Relaxed surfaces of Ba2LaReO6 (P21)

Miller indices refer to the conventional cell with roughly a = 6.0 Å, b = 6.3 Å, c = 8.7 Å, beta = 90.3°. A slab's termination, or an adsorbate's site, needn't be the most stable one. Unless it was free, the lattice is the bulk crystal's, which may come from another functional.

A (100) slab (8 Ba, 4 La, 24 O and 4 Re atoms), relaxed in RPBE with the first 18 atoms held:
40
Lattice="6.3622 0 0 0 8.9896 0 0 0 27.1626" pbc="T T F"
O 4.842 7.588 11.228
O 3.561 4.954 11.628
Ba 3.228 2.315 12.022
La 0.354 0.108 12.085
Ba 6.144 4.384 12.162
Re 3.178 6.89 12.153
O 2.707 8.829 12.848
O 1.474 6.333 12.923
O 0.963 2.351 13.333
O 4.144 6.649 13.83
O 4.655 2.667 14.24
O 5.888 0.17 14.314
Re 6.36 2.11 15.01
Ba 2.963 4.616 15
Ba 0.047 6.685 15.14
La 3.535 8.892 15.077
O 0.38 4.046 15.535
O 1.661 1.411 15.934
O 5.572 2.653 7.82
O 4.151 6.803 8.172
Ba 0.349 6.737 8.673
Ba 3.379 4.523 9.049
O 6.211 0.251 9.102
Re 0.233 2.221 9.211
O 2.089 1.858 9.345
La 3.81 8.644 9.308
O 0.662 4.19 9.558
O 2.122 7.475 10.475
O 5.598 2.091 10.825
O 2.417 6.906 16.339
O 5.309 1.532 16.691
O 3.842 4.809 17.607
O 5.273 7.14 17.813
La 0.633 0.355 17.853
Re 3.417 6.779 17.95
Ba 0.198 4.471 18.11
O 3.036 8.751 18.052
Ba 3.535 2.262 18.497
O 0.978 2.194 18.992
O 2.399 6.356 19.346

A (100) slab (8 Ba, 4 La, 24 O and 4 Re atoms, net moment 0.3 μB), relaxed in RPBE with the first 28 atoms held:
40
Lattice="6.3622 0 0 0 8.9896 0 0 0 27.1626" pbc="T T F"
O 5.572 2.653 6.57
O 4.151 6.803 6.922
Ba 0.349 6.737 7.423
Ba 3.379 4.523 7.799
O 6.211 0.251 7.852
Re 0.233 2.221 7.961
O 2.089 1.858 8.095
La 3.81 8.644 8.058
O 0.662 4.19 8.308
O 2.122 7.475 9.225
O 5.598 2.091 9.575
O 4.842 7.588 9.978
O 3.561 4.954 10.378
La 0.354 0.108 10.835
Ba 3.228 2.315 10.772
Ba 6.144 4.384 10.912
Re 3.178 6.89 10.903
O 2.707 8.829 11.598
O 1.474 6.333 11.673
O 0.963 2.351 12.083
O 4.144 6.649 12.58
O 4.655 2.667 12.99
O 5.888 0.17 13.064
Re 6.36 2.11 13.76
Ba 2.963 4.616 13.75
La 3.535 8.892 13.827
Ba 0.047 6.685 13.89
O 0.38 4.046 14.285
O 1.716 1.25 14.633
O 2.399 6.874 15.172
O 5.349 1.567 15.485
O 3.864 4.798 16.356
O 5.314 7.109 16.546
La 0.68 0.33 16.567
Re 3.464 6.755 16.748
Ba 0.194 4.406 16.816
O 3.107 8.717 16.861
Ba 3.587 2.22 17.324
O 1.067 2.167 17.718
O 2.553 6.342 18.202

A (100) slab with H added as an adsorbate (8 Ba, 1 H, 4 La, 24 O and 4 Re atoms, net moment 0.2 μB), relaxed in RPBE with the first 28 atoms held:
41
Lattice="6.3622 0 0 0 8.9896 0 0 0 27.1626" pbc="T T F"
O 5.572 2.653 6.57
O 4.151 6.803 6.922
Ba 0.349 6.737 7.423
Ba 3.379 4.523 7.799
O 6.211 0.251 7.852
Re 0.233 2.221 7.961
O 2.089 1.858 8.095
La 3.81 8.644 8.058
O 0.662 4.19 8.308
O 2.122 7.475 9.225
O 5.598 2.091 9.575
O 4.842 7.588 9.978
O 3.561 4.954 10.378
La 0.354 0.108 10.835
Ba 3.228 2.315 10.772
Ba 6.144 4.384 10.912
Re 3.178 6.89 10.903
O 2.707 8.829 11.598
O 1.474 6.333 11.673
O 0.963 2.351 12.083
O 4.144 6.649 12.58
O 4.655 2.667 12.99
O 5.888 0.17 13.064
Re 6.36 2.11 13.76
Ba 2.963 4.616 13.75
La 3.535 8.892 13.827
Ba 0.047 6.685 13.89
O 0.38 4.046 14.285
O 1.649 1.348 14.633
O 2.383 7.122 14.899
O 5.392 1.669 15.452
O 5.027 7.354 16.051
O 3.71 4.919 16.406
La 0.678 0.259 16.578
Re 3.341 6.821 16.765
Ba 0.13 4.408 16.861
O 2.999 8.821 16.997
Ba 3.518 2.204 17.437
O 1.733 6.518 17.552
O 1.038 2.155 17.723
H 4.145 6.669 18.286

A (100) slab with H added as an adsorbate (8 Ba, 1 H, 4 La, 24 O and 4 Re atoms, net moment 0.2 μB), relaxed in RPBE with the first 28 atoms held:
41
Lattice="6.3622 0 0 0 8.9896 0 0 0 27.1626" pbc="T T F"
O 5.572 2.653 6.57
O 4.151 6.803 6.922
Ba 0.349 6.737 7.423
Ba 3.379 4.523 7.799
O 6.211 0.251 7.852
Re 0.233 2.221 7.961
O 2.089 1.858 8.095
La 3.81 8.644 8.058
O 0.662 4.19 8.308
O 2.122 7.475 9.225
O 5.598 2.091 9.575
O 4.842 7.588 9.978
O 3.561 4.954 10.378
La 0.354 0.108 10.835
Ba 3.228 2.315 10.772
Ba 6.144 4.384 10.912
Re 3.178 6.89 10.903
O 2.707 8.829 11.598
O 1.474 6.333 11.673
O 0.963 2.351 12.083
O 4.144 6.649 12.58
O 4.655 2.667 12.99
O 5.888 0.17 13.064
Re 6.36 2.11 13.76
Ba 2.963 4.616 13.75
La 3.535 8.892 13.827
Ba 0.047 6.685 13.89
O 0.38 4.046 14.285
O 1.728 1.297 14.556
O 2.24 7.008 15.25
O 5.515 1.525 15.442
Re 3.805 6.948 16.401
O 5.586 6.971 16.53
O 3.466 5.036 16.576
La 0.979 0.346 16.709
O 3.432 8.805 16.696
Ba 3.933 2.402 17.253
Ba 0.917 4.95 17.262
O 1.483 2.288 17.698
O 1.231 7.37 18.375
H 2.029 7.502 18.912

A (100) slab with H added as an adsorbate (8 Ba, 1 H, 4 La, 24 O and 4 Re atoms, net moment 0.3 μB), relaxed in RPBE with the first 28 atoms held:
41
Lattice="6.3622 0 0 0 8.9896 0 0 0 27.1626" pbc="T T F"
O 5.572 2.653 6.57
O 4.151 6.803 6.922
Ba 0.349 6.737 7.423
Ba 3.379 4.523 7.799
O 6.211 0.251 7.852
Re 0.233 2.221 7.961
O 2.089 1.858 8.095
La 3.81 8.644 8.058
O 0.662 4.19 8.308
O 2.122 7.475 9.225
O 5.598 2.091 9.575
O 4.842 7.588 9.978
O 3.561 4.954 10.378
La 0.354 0.108 10.835
Ba 3.228 2.315 10.772
Ba 6.144 4.384 10.912
Re 3.178 6.89 10.903
O 2.707 8.829 11.598
O 1.474 6.333 11.673
O 0.963 2.351 12.083
O 4.144 6.649 12.58
O 4.655 2.667 12.99
O 5.888 0.17 13.064
Re 6.36 2.11 13.76
Ba 2.963 4.616 13.75
La 3.535 8.892 13.827
Ba 0.047 6.685 13.89
O 0.38 4.046 14.285
O 1.719 1.322 14.57
O 2.305 7.356 15.312
O 5.535 1.629 15.489
O 3.801 5.285 16.115
La 0.854 0.254 16.519
Re 3.836 7.093 16.562
O 5.596 7.271 16.902
Ba 6.017 3.807 16.973
O 3.031 8.489 17.586
O 1.018 1.804 18.107
H 3.745 4.386 18.805
O 4.257 3.574 18.962
Ba 3.055 1.439 19.283

A (100) slab (8 Ba, 4 La, 24 O and 4 Re atoms, net moment 0.4 μB), relaxed in RPBE with the first 28 atoms held:
40
Lattice="6.3622 0 0 0 8.9896 0 0 0 27.1626" pbc="T T F"
O 5.572 2.653 6.57
O 4.151 6.803 6.922
Ba 0.349 6.737 7.423
Ba 3.379 4.523 7.799
O 6.211 0.251 7.852
Re 0.233 2.221 7.961
O 2.089 1.858 8.095
La 3.81 8.644 8.058
O 0.662 4.19 8.308
O 2.122 7.475 9.225
O 5.598 2.091 9.575
O 4.842 7.588 9.978
O 3.561 4.954 10.378
La 0.354 0.108 10.835
Ba 3.228 2.315 10.772
Ba 6.144 4.384 10.912
Re 3.178 6.89 10.903
O 2.707 8.829 11.598
O 1.474 6.333 11.673
O 0.963 2.351 12.083
O 4.144 6.649 12.58
O 4.655 2.667 12.99
O 5.888 0.17 13.064
Re 6.36 2.11 13.76
Ba 2.963 4.616 13.75
La 3.535 8.892 13.827
Ba 0.047 6.685 13.89
O 0.38 4.046 14.285
O 1.62 1.321 14.703
O 2.473 7.018 14.944
O 5.265 1.643 15.426
O 5.042 7.374 16.076
O 3.751 4.87 16.364
La 0.443 0.277 16.589
Re 3.217 6.76 16.759
Ba 0.021 4.405 16.855
O 2.809 8.687 17.037
Ba 3.329 2.18 17.284
O 0.824 2.153 17.737
O 2.114 6.235 18.05
